Relaxed structures from a DFT study of Ti on In's site at the inversion domain boundary of the type IDB* on (10-10) in InN (P63mc)

They can include metastable forms and reference structures, such as a clean host or a free molecule. Learned potentials proposed many of the starting structures, and made any amorphous part.

A guest at one site (In143N144Ti, charge +1), relaxed in r2SCAN:
288
Lattice="10.6427 0 0 0 11.4441 0 0 0 36.9844" pbc="T T T"
In -0.001 0.003 0.998
In 3.549 0.003 0.998
In 7.095 0.006 0.97
N 0.016 3.547 0.984
N 3.532 3.547 0.984
N 7.095 3.563 0.973
In 0.008 5.729 0.973
In 3.54 5.729 0.973
In 7.095 5.733 0.965
N 0.001 9.286 0.981
N 3.547 9.286 0.981
N 7.095 9.28 0.976
N 5.321 0.706 1.999
N 8.87 0.706 1.999
In 1.774 2.851 2.01
In 5.323 2.876 1.987
In 8.867 2.876 1.987
N 5.318 6.412 1.996
N 8.873 6.412 1.996
N 1.774 6.451 2.007
In 1.774 8.616 1.993
In 5.324 8.581 1.988
In 8.867 8.581 1.988
N 1.774 0.629 2.185
Ti 1.774 0 4.039
In 5.311 0.007 4.03
In 8.879 0.007 4.03
N 5.308 3.546 4.047
N 8.883 3.546 4.047
N 1.774 3.573 4.038
In 1.774 5.735 4.041
In 5.314 5.73 4.044
In 8.877 5.73 4.044
N 5.32 9.289 4.038
N 8.87 9.289 4.038
N 1.774 9.489 4.038
N 0.159 0.629 4.957
N 3.389 0.629 4.957
N 7.095 0.698 5.048
In 0.019 2.848 5.042
In 3.529 2.848 5.042
N 0.011 6.456 5.05
N 3.537 6.456 5.05
In 7.095 2.871 5.056
N 7.095 6.415 5.053
In 0.003 8.619 5.051
In 3.545 8.619 5.051
In 7.095 8.584 5.055
In 0.023 0.011 7.103
In 3.525 0.011 7.103
In 7.095 0.011 7.112
N 0.003 3.564 7.075
N 3.544 3.564 7.075
N 7.095 3.576 7.095
In 0.002 5.739 7.107
In 3.546 5.739 7.107
In 7.095 5.741 7.119
N 0.006 9.299 7.094
N 3.542 9.299 7.094
N 7.095 9.292 7.096
N 1.774 0.706 8.092
N 5.305 0.698 8.062
N 8.886 0.698 8.062
In 1.774 2.913 8.106
In 5.319 2.908 8.095
In 8.871 2.908 8.095
N 1.774 6.403 8.101
N 5.316 6.411 8.097
N 8.874 6.411 8.097
In 1.774 8.61 8.108
In 5.32 8.619 8.101
In 8.871 8.619 8.101
In 5.315 0.67 10.248
In 8.875 0.67 10.248
N 5.32 2.874 10.245
N 8.871 2.874 10.245
In 1.774 0.677 10.267
N 1.774 2.882 10.255
In 1.774 6.388 10.273
In 5.32 6.395 10.268
In 8.87 6.395 10.268
N 1.774 8.595 10.257
N 5.32 8.602 10.252
N 8.871 8.602 10.252
In 7.095 3.549 11.247
In 7.095 9.276 11.25
N 7.095 11.442 11.236
In 3.551 3.551 11.255
In 10.64 3.551 11.256
N 3.55 5.715 11.262
N 7.095 5.714 11.256
N 10.641 5.715 11.262
In 0.001 9.273 11.255
In 3.547 9.273 11.255
N 0 11.439 11.252
N 3.548 11.439 11.252
In -0.001 0.695 13.315
In 3.549 0.695 13.315
In 7.095 0.695 13.304
N 0 2.862 13.302
N 3.548 2.862 13.302
N 7.095 2.862 13.296
In 0 6.417 13.321
In 3.548 6.417 13.321
In 7.095 6.417 13.316
N 0 8.585 13.303
N 3.548 8.585 13.303
N 7.095 8.586 13.298
N 1.774 0 14.324
N 5.324 0 14.322
N 8.866 0 14.322
In 1.774 3.549 14.332
In 5.323 3.549 14.331
In 8.867 3.549 14.331
N 1.774 5.721 14.33
N 5.323 5.721 14.328
N 8.868 5.721 14.328
In 1.774 9.272 14.334
In 5.323 9.272 14.332
In 8.868 9.272 14.332
In 1.774 0.689 16.382
In 5.323 0.689 16.38
In 8.868 0.689 16.38
N 1.774 2.86 16.377
N 5.322 2.86 16.376
N 8.868 2.86 16.376
In 1.774 6.411 16.386
In 5.322 6.411 16.385
In 8.868 6.411 16.385
N 1.774 8.582 16.378
N 5.322 8.582 16.377
N 8.869 8.582 16.377
N -0.001 -0.001 17.401
N 3.549 -0.001 17.401
In 0 3.549 17.406
In 3.548 3.549 17.406
In 7.095 3.549 17.407
N 0 5.72 17.404
N 3.548 5.72 17.404
N 7.095 5.72 17.404
In 0 9.272 17.407
In 3.548 9.272 17.407
In 7.095 9.272 17.407
N 7.095 11.443 17.402
In 0 0.689 19.455
In 3.548 0.689 19.455
In 7.095 0.689 19.456
N 0 2.86 19.453
N 3.548 2.86 19.453
N 7.095 2.86 19.453
In 0 6.411 19.457
In 3.548 6.411 19.457
In 7.095 6.411 19.457
N 0 8.582 19.453
N 3.548 8.582 19.453
N 7.095 8.582 19.454
N 1.774 0 20.479
N 5.321 0 20.479
N 8.869 0 20.479
In 1.774 3.551 20.479
In 5.321 3.551 20.479
In 8.869 3.551 20.479
N 1.774 5.722 20.48
N 5.321 5.722 20.48
N 8.869 5.722 20.48
In 1.774 9.273 20.48
In 5.321 9.273 20.48
In 8.869 9.273 20.48
In 1.774 0.69 22.531
In 5.322 0.69 22.531
In 8.869 0.69 22.531
N 1.774 2.862 22.529
N 5.322 2.862 22.529
N 8.869 2.862 22.529
In 1.774 6.412 22.531
In 5.321 6.412 22.531
In 8.869 6.412 22.531
N 1.774 8.584 22.53
N 5.322 8.584 22.53
N 8.869 8.584 22.53
In 0 3.558 23.546
In 3.548 3.558 23.546
In 7.095 3.558 23.546
In 0 9.28 23.547
In 3.548 9.28 23.547
In 7.095 9.28 23.547
N 0 0.004 23.556
N 3.548 0.004 23.556
N 7.095 0.004 23.556
N 0 5.726 23.556
N 3.548 5.726 23.556
N 7.095 5.726 23.556
In 0 0.692 25.612
In 3.548 0.692 25.612
In 7.095 0.692 25.612
N 0 2.858 25.6
N 3.548 2.858 25.6
N 7.095 2.858 25.6
In 0 6.415 25.611
In 3.548 6.415 25.611
In 7.095 6.415 25.611
N 0 8.58 25.601
N 3.548 8.58 25.601
N 7.095 8.581 25.601
N 1.774 0.02 26.608
N 5.322 0.02 26.61
N 8.869 0.02 26.61
In 1.774 3.534 26.597
In 5.322 3.534 26.598
In 8.869 3.534 26.598
N 1.774 5.741 26.606
N 5.322 5.741 26.607
N 8.869 5.741 26.607
In 1.774 9.257 26.599
In 5.322 9.257 26.6
In 8.869 9.257 26.6
In 1.774 0.04 28.766
In 5.323 0.04 28.769
In 8.868 0.04 28.769
N 1.774 3.555 28.764
N 5.323 3.555 28.765
N 8.868 3.555 28.765
In 1.774 5.763 28.763
In 5.322 5.763 28.764
In 8.868 5.763 28.764
N 1.774 9.278 28.765
N 5.322 9.278 28.767
N 8.868 9.278 28.767
N 0 0.714 29.776
N 3.548 0.714 29.776
N 7.095 0.714 29.782
In 0 2.88 29.75
In 3.548 2.88 29.75
In 7.095 2.88 29.753
N 0 6.437 29.771
N 3.548 6.437 29.771
N 7.095 6.437 29.774
In 0 8.602 29.751
In 3.548 8.602 29.751
In 7.095 8.603 29.755
In 0.001 0.01 31.819
In 3.547 0.01 31.819
In 7.095 0.012 31.828
N 0 3.564 31.815
N 3.548 3.564 31.815
N 7.095 3.564 31.82
In 0 5.732 31.814
In 3.548 5.732 31.814
In 7.095 5.733 31.817
N 0 9.287 31.817
N 3.548 9.287 31.817
N 7.095 9.288 31.821
In 1.774 2.875 32.828
In 5.32 2.876 32.832
In 8.871 2.876 32.832
N 1.774 6.426 32.839
N 5.32 6.427 32.842
N 8.87 6.427 32.842
In 1.774 8.597 32.829
In 5.32 8.598 32.832
In 8.87 8.598 32.832
N 1.774 0.703 32.851
N 5.317 0.703 32.855
N 8.874 0.703 32.855
In 1.774 0.006 34.889
In 5.314 0.012 34.897
In 8.877 0.012 34.897
N 1.774 3.562 34.887
N 5.318 3.56 34.893
N 8.873 3.56 34.893
In 1.774 5.732 34.879
In 5.32 5.732 34.882
In 8.87 5.732 34.882
N 1.774 9.282 34.891
N 5.318 9.286 34.894
N 8.873 9.286 34.894
N 0.014 0.699 35.948
N 3.534 0.699 35.948
N 7.095 0.7 35.918
In 0.005 2.873 35.905
In 3.543 2.873 35.905
In 7.095 2.871 35.902
N 0.002 6.419 35.918
N 3.546 6.419 35.918
N 7.095 6.423 35.91
In 0.002 8.589 35.905
In 3.546 8.589 35.905
In 7.095 8.593 35.901

A guest at one site (In143N144Ti, charge +1), relaxed in r2SCAN:
288
Lattice="10.6427 0 0 0 11.4441 0 0 0 36.9844" pbc="T T T"
In 0.002 0.032 0.97
In 3.545 0.032 0.97
N 7.095 3.552 0.978
In 0.018 5.707 0.978
In 3.529 5.706 0.978
In 7.095 5.729 0.963
N 0.01 9.309 0.976
N 3.537 9.309 0.976
N 7.095 9.269 0.973
In 7.095 11.44 0.966
N 0.157 3.484 1.067
N 3.39 3.484 1.067
N 5.32 0.699 1.989
N 8.87 0.699 1.989
N 1.773 0.903 1.988
Ti 1.773 2.855 1.987
In 5.311 2.86 1.998
In 8.879 2.86 1.998
N 1.773 6.427 1.989
N 5.308 6.4 1.98
N 8.882 6.4 1.98
In 1.773 8.588 1.987
In 5.313 8.582 1.984
In 8.876 8.583 1.984
N 1.774 3.487 3.84
In 1.774 0.031 4.035
N 5.321 3.565 4.027
N 8.869 3.565 4.027
In 1.774 5.71 4.018
In 5.323 5.735 4.042
In 8.867 5.735 4.042
N 1.774 9.31 4.019
N 5.317 9.27 4.03
N 8.872 9.27 4.03
In 5.324 11.44 4.04
In 8.866 11.44 4.04
N 0.001 0.7 5.045
N 3.546 0.7 5.045
In 3.548 2.858 5.021
In 7.095 2.861 5.049
In 10.642 2.858 5.021
N 0.015 6.405 5.043
N 3.532 6.405 5.043
In 0.008 8.583 5.047
In 3.539 8.583 5.047
N 7.095 0.694 5.05
N 7.095 6.42 5.054
In 7.095 8.587 5.055
In 0.002 0.01 7.114
In 3.545 0.01 7.114
In 7.095 0.014 7.119
N 0.014 3.569 7.055
N 3.533 3.569 7.055
N 7.095 3.571 7.086
In 0.004 5.737 7.116
In 3.543 5.737 7.116
In 7.095 5.736 7.12
N 0.002 9.289 7.087
N 3.545 9.289 7.087
N 7.095 9.293 7.095
N 1.773 0.688 8.096
N 5.317 0.694 8.092
N 8.872 0.694 8.092
In 1.774 2.893 8.092
In 5.313 2.899 8.085
In 8.876 2.899 8.085
N 1.773 6.412 8.103
N 5.317 6.41 8.097
N 8.872 6.41 8.097
In 1.773 8.62 8.104
In 5.32 8.619 8.101
In 8.87 8.619 8.101
N 1.774 2.884 10.245
N 5.317 2.888 10.239
N 8.873 2.888 10.239
In 1.774 0.675 10.268
In 5.32 0.68 10.263
In 8.87 0.68 10.263
In 1.774 6.399 10.273
In 5.32 6.397 10.269
In 8.87 6.397 10.269
N 1.774 8.605 10.256
N 5.321 8.604 10.253
N 8.869 8.604 10.253
In 7.095 3.556 11.243
N 3.548 0.001 11.259
N 7.095 0.002 11.255
N 10.641 0.001 11.259
In 0.001 3.557 11.251
In 3.547 3.557 11.251
N 0 5.721 11.263
N 3.547 5.721 11.263
N 7.095 5.721 11.259
In 3.548 9.279 11.255
In 7.095 9.28 11.251
In 10.642 9.279 11.255
In 0 0.7 13.318
In 3.548 0.7 13.318
In 7.095 0.7 13.315
N 0 2.868 13.301
N 3.547 2.868 13.301
N 7.095 2.868 13.295
In 0 6.422 13.321
In 3.548 6.422 13.321
In 7.095 6.422 13.317
N 0 8.59 13.305
N 3.548 8.59 13.305
N 7.095 8.591 13.302
N 1.774 0.004 14.33
N 5.322 0.005 14.329
N 8.868 0.005 14.329
In 1.774 3.554 14.332
In 5.322 3.554 14.329
In 8.868 3.554 14.329
N 1.774 5.726 14.332
N 5.322 5.726 14.33
N 8.868 5.726 14.33
In 1.774 9.277 14.334
In 5.322 9.277 14.333
In 8.868 9.277 14.333
In 1.774 0.694 16.385
In 5.322 0.694 16.384
In 8.868 0.694 16.384
N 1.774 2.864 16.378
N 5.322 2.865 16.377
N 8.868 2.865 16.377
In 1.774 6.415 16.386
In 5.322 6.415 16.385
In 8.868 6.415 16.385
N 1.774 8.586 16.38
N 5.321 8.586 16.379
N 8.869 8.586 16.379
N 0 0.003 17.405
N 3.548 0.003 17.405
N 7.095 0.003 17.406
In -0.001 3.553 17.407
In 3.548 3.553 17.407
In 7.095 3.553 17.407
N 0 5.724 17.406
N 3.548 5.724 17.406
N 7.095 5.724 17.407
In 0 9.275 17.408
In 3.548 9.275 17.408
In 7.095 9.275 17.408
In 0 0.692 19.457
In 3.548 0.692 19.457
In 7.095 0.692 19.457
N 0 2.863 19.455
N 3.548 2.863 19.455
N 7.095 2.863 19.455
In 0 6.414 19.458
In 3.548 6.414 19.458
In 7.095 6.414 19.458
N 0 8.585 19.456
N 3.548 8.585 19.456
N 7.095 8.585 19.456
N 1.774 0.003 20.482
N 5.321 0.003 20.482
N 8.869 0.003 20.482
In 1.774 3.554 20.481
In 5.321 3.554 20.48
In 8.869 3.554 20.48
N 1.774 5.725 20.483
N 5.321 5.725 20.483
N 8.869 5.725 20.483
In 1.774 9.276 20.48
In 5.321 9.276 20.48
In 8.869 9.276 20.48
In 1.774 0.692 22.532
In 5.321 0.692 22.532
In 8.869 0.692 22.532
N 1.774 2.864 22.533
N 5.321 2.864 22.532
N 8.869 2.864 22.532
In 1.774 6.414 22.533
In 5.321 6.414 22.533
In 8.869 6.414 22.533
N 1.774 8.586 22.532
N 5.321 8.586 22.532
N 8.869 8.586 22.532
In 0 3.56 23.549
In 3.548 3.56 23.549
In 7.095 3.56 23.548
In 0 9.282 23.547
In 3.548 9.282 23.547
In 7.095 9.282 23.547
N 0 0.006 23.558
N 3.548 0.006 23.558
N 7.095 0.006 23.558
N 0 5.728 23.559
N 3.548 5.728 23.559
N 7.095 5.728 23.559
In -0.001 0.694 25.611
In 3.548 0.694 25.612
In 7.095 0.694 25.611
N 3.548 2.86 25.605
N 7.095 2.86 25.604
N 10.642 2.86 25.605
In -0.001 6.416 25.612
In 3.548 6.416 25.612
In 7.095 6.416 25.612
N -0.001 8.581 25.602
N 3.548 8.581 25.602
N 7.095 8.581 25.602
N 1.774 0.021 26.608
N 5.322 0.021 26.61
N 8.868 0.021 26.61
In 1.774 3.535 26.601
In 5.322 3.535 26.603
In 8.868 3.535 26.603
N 1.774 5.742 26.609
N 5.322 5.742 26.611
N 8.868 5.742 26.611
In 1.774 9.258 26.597
In 5.322 9.258 26.599
In 8.868 9.258 26.599
In 1.774 0.042 28.764
In 5.323 0.042 28.766
In 8.867 0.042 28.766
N 1.774 3.556 28.77
N 5.324 3.557 28.774
N 8.866 3.557 28.774
In 1.774 5.764 28.765
In 5.322 5.764 28.767
In 8.868 5.764 28.767
N 1.774 9.278 28.765
N 5.322 9.279 28.767
N 8.867 9.278 28.767
In 0 8.602 29.749
In 3.548 8.602 29.749
N 0 0.715 29.774
N 3.548 0.715 29.774
N 7.095 0.716 29.779
In 3.548 2.88 29.754
In 7.095 2.881 29.765
In 10.642 2.88 29.754
N 0 6.437 29.774
N 3.547 6.437 29.774
N 7.095 6.436 29.78
In 7.095 8.602 29.754
In 3.548 0.008 31.814
In 7.095 0.009 31.821
In 10.641 0.008 31.814
N 3.548 3.562 31.824
N 7.095 3.56 31.841
N 10.641 3.562 31.824
In -0.001 5.73 31.814
In 3.548 5.73 31.814
In 7.095 5.73 31.821
N -0.001 9.285 31.816
N 3.548 9.285 31.816
N 7.095 9.285 31.821
N 1.774 0.7 32.842
N 5.319 0.702 32.847
N 8.871 0.702 32.847
In 1.773 2.871 32.83
In 5.315 2.872 32.847
In 8.875 2.872 32.847
N 1.774 6.424 32.84
N 5.319 6.42 32.846
N 8.871 6.42 32.846
In 1.773 8.595 32.825
In 5.319 8.593 32.83
In 8.87 8.593 32.83
In 5.319 0.001 34.884
In 8.871 0.001 34.884
N 1.773 3.565 34.893
N 5.304 3.556 34.923
N 8.885 3.556 34.924
In 1.773 5.735 34.877
In 5.319 5.73 34.886
In 8.87 5.73 34.886
N 1.773 9.27 34.889
N 5.316 9.275 34.892
N 8.874 9.275 34.892
In 1.773 11.44 34.876
N 0.006 0.698 35.913
N 3.541 0.699 35.913
N 7.095 0.689 35.91
In 0.023 2.86 35.917
In 3.524 2.86 35.917
In 7.095 2.857 35.908
N 0.002 6.405 35.928
N 3.544 6.404 35.928
N 7.095 6.416 35.908
In 0.002 8.586 35.912
In 3.545 8.586 35.912
In 7.095 8.587 35.9

A guest at one site (In143N144Ti, charge +1), relaxed in r2SCAN:
288
Lattice="10.6427 0 0 0 11.4441 0 0 0 36.9844" pbc="T T T"
In 3.538 0 0.955
In 7.105 0 0.955
N 3.534 3.54 0.974
N 7.109 3.54 0.974
N 0 3.567 0.966
In 0 5.729 0.966
In 3.54 5.723 0.97
In 7.103 5.723 0.97
N 3.546 9.283 0.965
N 7.096 9.283 0.965
N 0 9.486 0.965
Ti 0 11.439 0.966
N 1.616 0.624 1.887
N 9.027 0.624 1.887
N 5.321 0.693 1.976
In 1.756 2.846 1.976
In 8.887 2.846 1.976
In 5.321 2.869 1.99
N 1.763 6.45 1.978
N 5.321 6.409 1.981
N 8.879 6.45 1.978
In 1.771 8.616 1.984
In 5.321 8.58 1.988
In 8.871 8.616 1.984
In 1.75 0.003 4.023
In 5.321 0 4.032
In 8.892 0.003 4.023
N 1.771 3.547 4.01
N 8.872 3.547 4.01
N 5.321 3.559 4.03
In 1.772 5.729 4.029
In 5.321 5.73 4.04
In 8.871 5.729 4.029
N 1.768 9.285 4.026
N 5.321 9.276 4.028
N 8.875 9.285 4.026
N 0 0.707 5.045
N 3.531 0.697 5.014
N 7.112 0.697 5.014
In 3.546 2.869 5.046
In 7.097 2.869 5.046
N 0 6.412 5.049
N 3.542 6.417 5.046
N 7.101 6.417 5.046
In 3.546 8.584 5.049
In 7.097 8.584 5.049
In 0 2.874 5.055
In 0 8.578 5.057
In 0 0.016 7.115
In 3.542 0.018 7.098
In 7.101 0.018 7.098
N 0 3.575 7.092
N 3.545 3.572 7.085
N 7.098 3.572 7.085
In 0 5.74 7.12
In 3.546 5.739 7.115
In 7.097 5.739 7.115
N 0 9.295 7.091
N 3.546 9.297 7.086
N 7.097 9.297 7.086
N 1.775 0.695 8.091
N 5.321 0.695 8.074
N 8.868 0.695 8.091
In 1.774 2.902 8.102
In 5.321 2.903 8.094
In 8.869 2.902 8.102
N 1.775 6.417 8.1
N 5.321 6.417 8.094
N 8.868 6.417 8.1
In 1.775 8.624 8.104
In 5.321 8.626 8.097
In 8.868 8.624 8.104
N 5.322 2.878 10.247
In 1.775 0.673 10.264
In 5.322 0.672 10.252
In 8.869 0.673 10.264
N 1.774 2.88 10.254
N 8.869 2.88 10.254
In 1.774 6.397 10.27
In 5.322 6.398 10.265
In 8.869 6.397 10.27
N 1.774 8.604 10.256
N 5.322 8.605 10.251
N 8.869 8.604 10.256
In 0 3.554 11.254
In 3.55 3.553 11.252
In 7.094 3.553 11.252
N 0 5.719 11.262
N 3.55 5.719 11.26
N 7.094 5.719 11.26
In 0 9.277 11.256
In 3.549 9.277 11.254
In 7.094 9.277 11.254
N 0 11.442 11.258
N 3.551 11.442 11.255
N 7.093 11.442 11.255
In 0.001 0.698 13.317
In 3.549 0.698 13.314
In 7.094 0.698 13.314
N 0.001 2.866 13.305
N 3.549 2.866 13.303
N 7.095 2.866 13.303
In 0.001 6.42 13.32
In 3.549 6.42 13.318
In 7.095 6.42 13.318
N 0.001 8.588 13.306
N 3.549 8.588 13.304
N 7.095 8.588 13.304
N 1.775 0.002 14.328
N 5.322 0.002 14.329
N 8.868 0.002 14.328
In 1.775 3.552 14.332
In 5.322 3.552 14.333
In 8.869 3.552 14.332
N 1.775 5.724 14.331
N 5.322 5.724 14.331
N 8.869 5.724 14.331
In 1.775 9.275 14.333
In 5.322 9.274 14.334
In 8.869 9.275 14.333
In 1.775 0.692 16.384
In 5.322 0.692 16.384
In 8.869 0.692 16.384
N 1.775 2.863 16.38
N 5.322 2.863 16.38
N 8.869 2.863 16.38
In 1.775 6.414 16.385
In 5.322 6.414 16.385
In 8.869 6.414 16.385
N 1.775 8.585 16.381
N 5.322 8.585 16.381
N 8.869 8.585 16.381
N 0.001 0.001 17.406
N 3.548 0.001 17.406
N 7.096 0.001 17.406
In 0.001 3.552 17.407
In 3.548 3.552 17.407
In 7.096 3.552 17.407
N 0.001 5.723 17.407
N 3.548 5.723 17.407
N 7.096 5.723 17.407
In 0.001 9.274 17.408
In 3.548 9.274 17.408
In 7.096 9.274 17.408
In 0.001 0.691 19.457
In 3.548 0.691 19.457
In 7.096 0.691 19.457
N 0.001 2.862 19.456
N 3.548 2.862 19.456
N 7.096 2.862 19.456
In 0.001 6.413 19.457
In 3.548 6.413 19.458
In 7.096 6.413 19.458
N 0.001 8.585 19.457
N 3.548 8.585 19.457
N 7.096 8.585 19.457
N 1.774 0.002 20.484
N 5.322 0.002 20.484
N 8.869 0.002 20.484
In 1.774 3.553 20.48
In 5.322 3.553 20.48
In 8.869 3.553 20.48
N 1.774 5.724 20.483
N 5.322 5.724 20.483
N 8.869 5.724 20.483
In 1.774 9.275 20.481
In 5.322 9.276 20.481
In 8.869 9.275 20.481
In 1.775 0.692 22.533
In 5.322 0.692 22.533
In 8.869 0.692 22.533
N 1.775 2.864 22.532
N 5.322 2.864 22.532
N 8.869 2.864 22.532
In 1.775 6.414 22.532
In 5.322 6.414 22.532
In 8.869 6.414 22.532
N 1.775 8.586 22.533
N 5.322 8.586 22.533
N 8.869 8.586 22.533
In 0.001 3.56 23.546
In 3.548 3.56 23.547
In 7.095 3.56 23.547
In 0.001 9.282 23.547
In 3.549 9.282 23.548
In 7.095 9.282 23.548
N 0.001 0.006 23.56
N 3.549 0.006 23.562
N 7.095 0.006 23.562
N 0.001 5.728 23.558
N 3.548 5.728 23.559
N 7.095 5.728 23.559
In 0 0.694 25.613
In 3.549 0.694 25.615
In 7.095 0.694 25.615
N 0 2.859 25.602
N 3.549 2.859 25.603
N 7.095 2.859 25.603
In 0 6.417 25.611
In 3.549 6.417 25.612
In 7.095 6.417 25.612
N 0 8.582 25.603
N 3.549 8.583 25.605
N 7.094 8.583 25.605
N 1.774 0.022 26.614
N 5.322 0.025 26.621
N 8.869 0.022 26.614
In 1.774 3.536 26.597
In 5.322 3.536 26.6
In 8.869 3.536 26.597
N 1.774 5.743 26.608
N 5.322 5.743 26.611
N 8.869 5.743 26.608
In 1.774 9.259 26.599
In 5.322 9.261 26.603
In 8.869 9.259 26.599
In 1.773 0.039 28.769
In 5.322 0.04 28.778
In 8.87 0.039 28.769
N 1.774 3.554 28.765
N 5.322 3.553 28.77
N 8.869 3.554 28.765
In 1.774 5.762 28.763
In 5.322 5.762 28.766
In 8.869 5.762 28.763
N 1.774 9.277 28.768
N 5.322 9.278 28.773
N 8.869 9.277 28.768
In 0 2.878 29.748
In 0 8.599 29.75
N 0 0.712 29.784
N 3.543 0.712 29.789
N 7.1 0.712 29.789
In 3.546 2.878 29.752
In 7.097 2.878 29.752
N 0 6.435 29.773
N 3.547 6.435 29.776
N 7.096 6.435 29.776
In 3.546 8.601 29.753
In 7.097 8.601 29.753
In 0 0.002 31.823
In 3.54 0.007 31.831
In 7.103 0.007 31.831
N 0 3.56 31.815
N 3.544 3.558 31.821
N 7.099 3.558 31.821
In 0 5.728 31.812
In 3.546 5.727 31.816
In 7.097 5.727 31.816
N 0 9.28 31.819
N 3.544 9.285 31.822
N 7.099 9.285 31.822
N 5.321 0.699 32.846
In 1.769 2.872 32.831
In 5.321 2.87 32.827
In 8.873 2.872 32.831
N 1.772 6.417 32.846
N 5.321 6.422 32.837
N 8.871 6.417 32.846
In 1.772 8.589 32.831
In 5.321 8.593 32.826
In 8.871 8.589 32.831
N 1.76 0.698 32.876
N 8.883 0.698 32.876
In 1.775 0 34.911
In 5.321 0.003 34.883
In 8.868 0 34.911
N 1.758 3.544 34.896
N 8.885 3.544 34.896
N 5.321 3.559 34.885
In 1.765 5.725 34.886
In 5.321 5.729 34.877
In 8.877 5.725 34.886
N 1.773 9.283 34.893
N 5.321 9.277 34.888
N 8.87 9.283 34.893
N 3.547 0.703 35.911
N 7.095 0.703 35.911
In 0 2.848 35.923
In 3.549 2.873 35.899
In 7.093 2.873 35.899
N 0 6.448 35.919
N 3.544 6.408 35.908
N 7.099 6.408 35.908
In 0 8.613 35.905
In 3.55 8.578 35.9
In 7.093 8.578 35.9
N 0 0.625 36.098
